Relaxed surfaces of MnO2 (I4/m)

Miller indices refer to the conventional cell with roughly a = 9.7 Å, c = 2.9 Å. A slab's termination, or an adsorbate's site, needn't be the most stable one. Unless it was free, the lattice is the bulk crystal's, which may come from another functional.

A (100) slab with H2O added as an adsorbate (2 H, 16 Mn and 33 O atoms), relaxed in r2SCAN+U with the first 14 atoms held:
51
Lattice="5.7253 0 0 0 9.7169 0 0 0 23.1701" pbc="T T F"
O 2.857 1.672 5.809
O 5.719 1.672 5.809
Mn 1.425 1.59 6.922
Mn 4.288 1.59 6.922
O 1.426 9.352 6.86
O 4.288 9.352 6.86
O 1.426 6.948 7.045
O 4.288 6.948 7.045
Mn 2.858 8.197 7.12
Mn 5.721 8.196 7.119
O 1.426 3.45 7.415
O 4.289 3.45 7.415
O 2.856 1.579 8.282
O 5.719 1.579 8.283
Mn 2.858 3.374 8.652
Mn 5.72 3.371 8.651
O 2.857 5.341 8.77
O 5.72 5.341 8.769
Mn 1.424 6.5 8.929
Mn 4.287 6.5 8.929
O 2.857 7.824 8.906
O 5.72 7.823 8.907
O 1.423 3.299 9.897
O 4.292 3.3 9.891
O 1.428 6.416 10.776
O 4.287 6.415 10.776
O 2.855 1.918 11.735
Mn 1.403 3.202 11.745
Mn 4.313 3.201 11.742
O 5.721 1.945 11.789
O 2.856 4.399 11.899
O 5.72 4.401 11.917
Mn 2.857 6.27 12.002
Mn 5.72 6.32 12.015
O 2.86 8.143 12.33
O 5.721 8.137 12.353
O 1.431 6.301 13.253
O 4.285 6.3 13.253
Mn 2.861 1.538 13.499
O 1.463 0.352 13.636
O 4.262 0.353 13.646
O 4.253 2.799 13.629
Mn 1.476 8.186 13.624
Mn 4.243 8.185 13.624
Mn 5.718 1.572 13.731
O 1.459 2.79 13.654
O 2.859 8.094 14.782
O 5.723 8.127 14.879
O 5.658 1.425 15.545
H 0 8.887 15.488
H 0.441 2.135 15.959

A (100) slab with H2O added as an adsorbate (2 H, 16 Mn and 33 O atoms), relaxed in r2SCAN+U with the first 14 atoms held:
51
Lattice="5.7253 0 0 0 9.7169 0 0 0 23.1701" pbc="T T F"
O 2.857 1.672 5.809
O 5.719 1.672 5.809
Mn 1.425 1.59 6.922
Mn 4.288 1.59 6.922
O 1.426 9.352 6.86
O 4.288 9.352 6.86
O 1.426 6.948 7.045
O 4.288 6.948 7.045
Mn 2.858 8.197 7.12
Mn 5.721 8.196 7.119
O 1.426 3.45 7.415
O 4.289 3.45 7.415
O 2.856 1.579 8.282
O 5.719 1.579 8.283
Mn 2.858 3.374 8.652
Mn 5.719 3.371 8.652
O 2.857 5.343 8.773
O 5.72 5.343 8.772
Mn 1.424 6.502 8.93
Mn 4.287 6.502 8.93
O 2.857 7.826 8.906
O 5.72 7.825 8.906
O 1.423 3.3 9.897
O 4.291 3.301 9.892
O 1.427 6.426 10.777
O 4.286 6.424 10.777
O 2.854 1.925 11.741
Mn 1.402 3.21 11.746
Mn 4.312 3.208 11.744
O 5.72 1.953 11.794
O 2.854 4.408 11.897
O 5.719 4.41 11.917
Mn 2.856 6.279 12.004
Mn 5.719 6.33 12.017
O 2.859 8.154 12.334
O 5.72 8.147 12.358
O 1.43 6.31 13.254
O 4.284 6.309 13.255
Mn 2.858 1.548 13.507
O 4.251 2.812 13.63
Mn 1.476 8.195 13.629
Mn 4.241 8.194 13.629
O 1.46 0.363 13.651
O 4.261 0.363 13.661
Mn 5.716 1.586 13.738
O 1.457 2.803 13.655
O 2.858 8.1 14.787
O 5.722 8.127 14.882
H 5.723 8.869 15.509
O 5.657 1.472 15.552
H 0.394 2.22 15.951

A (100) slab (16 Mn and 32 O atoms, net moment 1.8 μB), relaxed in r2SCAN+U with the first 14 atoms held:
48
Lattice="5.7253 0 0 0 9.7169 0 0 0 23.1701" pbc="T T F"
O 2.857 1.672 5.809
O 5.719 1.672 5.809
Mn 1.425 1.59 6.922
Mn 4.288 1.59 6.922
O 1.426 9.352 6.86
O 4.288 9.352 6.86
O 1.426 6.948 7.045
O 4.288 6.948 7.045
Mn 2.858 8.197 7.12
Mn 5.721 8.196 7.119
O 1.426 3.45 7.415
O 4.289 3.45 7.415
O 2.856 1.579 8.282
O 5.719 1.579 8.283
Mn 2.857 3.386 8.654
Mn 5.72 3.378 8.66
O 2.857 5.348 8.773
O 5.719 5.346 8.777
Mn 1.424 6.505 8.95
Mn 4.287 6.505 8.95
O 2.857 7.832 8.905
O 5.719 7.832 8.905
O 1.432 3.313 9.878
O 4.283 3.312 9.878
O 1.424 6.427 10.787
O 4.287 6.427 10.787
O 2.855 1.856 11.735
O 5.719 1.938 11.651
Mn 1.404 3.162 11.738
Mn 4.31 3.161 11.739
O 2.856 4.365 11.9
O 5.718 4.371 11.912
Mn 2.855 6.263 12.037
Mn 5.718 6.283 12.035
O 2.856 8.095 12.44
O 5.718 8.105 12.444
O 1.417 6.22 13.27
O 4.294 6.22 13.27
Mn 2.855 1.457 13.518
O 1.452 2.704 13.615
O 4.26 2.704 13.615
Mn 5.718 1.442 13.683
Mn 1.424 8.082 13.769
Mn 4.288 8.081 13.769
O 1.467 0.268 13.878
O 4.245 0.269 13.881
O 2.856 7.884 14.894
O 5.719 7.99 14.892

A (100) slab with NH3 added as an adsorbate (3 H, 16 Mn, 1 N and 32 O atoms, net moment 0.1 μB), relaxed in r2SCAN+U with the first 14 atoms held:
52
Lattice="5.7253 0 0 0 9.7169 0 0 0 23.1701" pbc="T T F"
O 2.857 1.672 5.809
O 5.719 1.672 5.809
Mn 1.425 1.59 6.922
Mn 4.288 1.59 6.922
O 1.426 9.352 6.86
O 4.288 9.352 6.86
O 1.426 6.948 7.045
O 4.288 6.948 7.045
Mn 2.858 8.197 7.12
Mn 5.721 8.196 7.119
O 1.426 3.45 7.415
O 4.289 3.45 7.415
O 2.856 1.579 8.282
O 5.719 1.579 8.283
Mn 5.72 3.372 8.649
Mn 2.857 3.375 8.65
O 2.857 5.339 8.759
O 5.719 5.339 8.757
Mn 1.424 6.496 8.928
Mn 4.287 6.496 8.928
O 2.857 7.819 8.911
O 5.719 7.818 8.911
O 1.423 3.305 9.89
O 4.292 3.304 9.89
O 1.426 6.382 10.775
O 4.286 6.381 10.775
O 2.857 1.893 11.7
Mn 1.401 3.176 11.735
Mn 4.316 3.176 11.735
O 5.72 1.927 11.751
O 2.857 4.367 11.909
O 5.719 4.371 11.93
Mn 2.856 6.239 12.004
Mn 5.719 6.285 12.015
O 2.857 8.104 12.33
O 5.718 8.101 12.354
O 1.428 6.264 13.256
O 4.284 6.264 13.256
Mn 2.856 1.496 13.455
O 1.462 0.313 13.621
O 4.25 0.313 13.632
O 1.463 2.742 13.635
O 4.251 2.743 13.635
Mn 1.471 8.148 13.626
Mn 4.242 8.148 13.627
Mn 5.718 1.517 13.721
O 2.856 8.063 14.787
O 5.72 8.138 14.882
H 5.721 8.986 15.393
N 5.721 1.281 15.62
H 0.802 1.758 16.018
H 4.914 1.756 16.02

A (100) slab with NH3 added as an adsorbate (3 H, 16 Mn, 1 N and 32 O atoms), relaxed in r2SCAN+U with the first 14 atoms held:
52
Lattice="5.7253 0 0 0 9.7169 0 0 0 23.1701" pbc="T T F"
O 2.857 1.672 5.809
O 5.719 1.672 5.809
Mn 1.425 1.59 6.922
Mn 4.288 1.59 6.922
O 1.426 9.352 6.86
O 4.288 9.352 6.86
O 1.426 6.948 7.045
O 4.288 6.948 7.045
Mn 2.858 8.197 7.12
Mn 5.721 8.196 7.119
O 1.426 3.45 7.415
O 4.289 3.45 7.415
O 2.856 1.579 8.282
O 5.719 1.579 8.283
Mn 2.857 3.376 8.647
Mn 5.72 3.375 8.645
O 2.857 5.34 8.772
O 5.719 5.341 8.772
Mn 1.424 6.502 8.937
Mn 4.287 6.502 8.937
O 2.857 7.827 8.906
O 5.72 7.826 8.905
O 1.421 3.298 9.892
O 4.293 3.298 9.892
O 1.425 6.417 10.776
O 4.286 6.417 10.776
O 2.856 1.912 11.702
Mn 1.412 3.211 11.728
Mn 4.303 3.21 11.728
O 5.719 1.918 11.786
O 2.856 4.383 11.894
O 5.718 4.386 11.909
Mn 2.856 6.307 12.021
Mn 5.718 6.325 12.021
O 2.856 8.12 12.361
O 5.718 8.126 12.362
O 1.422 6.272 13.262
O 4.29 6.272 13.263
Mn 2.854 1.51 13.451
Mn 5.717 1.544 13.642
O 1.452 2.77 13.637
O 4.26 2.77 13.636
O 1.453 0.351 13.664
O 4.257 0.351 13.667
Mn 1.433 8.146 13.696
Mn 4.28 8.146 13.696
O 2.856 8.087 14.835
O 5.719 8.164 14.85
H 5.72 0.189 15.707
N 5.719 1.226 15.677
H 0.816 1.589 16.144
H 4.897 1.588 16.145

A (100) slab (16 Mn and 32 O atoms), relaxed in r2SCAN+U with the first 14 atoms held:
48
Lattice="5.7253 0 0 0 9.7169 0 0 0 23.1701" pbc="T T F"
O 2.857 1.672 5.809
O 5.719 1.672 5.809
Mn 1.425 1.59 6.922
Mn 4.288 1.59 6.922
O 1.426 9.352 6.86
O 4.288 9.352 6.86
O 1.426 6.948 7.045
O 4.288 6.948 7.045
Mn 2.858 8.197 7.12
Mn 5.721 8.196 7.119
O 1.426 3.45 7.415
O 4.289 3.45 7.415
O 2.856 1.579 8.282
O 5.719 1.579 8.283
Mn 2.857 3.376 8.646
Mn 5.72 3.376 8.646
O 2.857 5.34 8.781
O 5.719 5.34 8.781
Mn 1.424 6.505 8.941
Mn 4.287 6.505 8.941
O 2.857 7.829 8.905
O 5.72 7.829 8.904
O 1.426 3.285 9.896
O 4.288 3.285 9.896
O 1.424 6.44 10.776
O 4.287 6.44 10.776
Mn 1.426 3.22 11.731
Mn 4.289 3.22 11.731
O 2.856 1.896 11.768
O 5.719 1.896 11.768
O 2.856 4.386 11.891
O 5.719 4.386 11.891
Mn 2.855 6.35 12.025
Mn 5.718 6.35 12.025
O 2.856 8.147 12.389
O 5.719 8.147 12.389
O 1.424 6.275 13.255
O 4.287 6.275 13.255
Mn 2.855 1.529 13.553
Mn 5.718 1.529 13.553
O 1.425 2.778 13.628
O 4.287 2.778 13.628
Mn 1.425 8.136 13.749
Mn 4.287 8.136 13.749
O 1.425 0.374 13.812
O 4.287 0.374 13.812
O 2.856 8.053 14.862
O 5.719 8.053 14.862
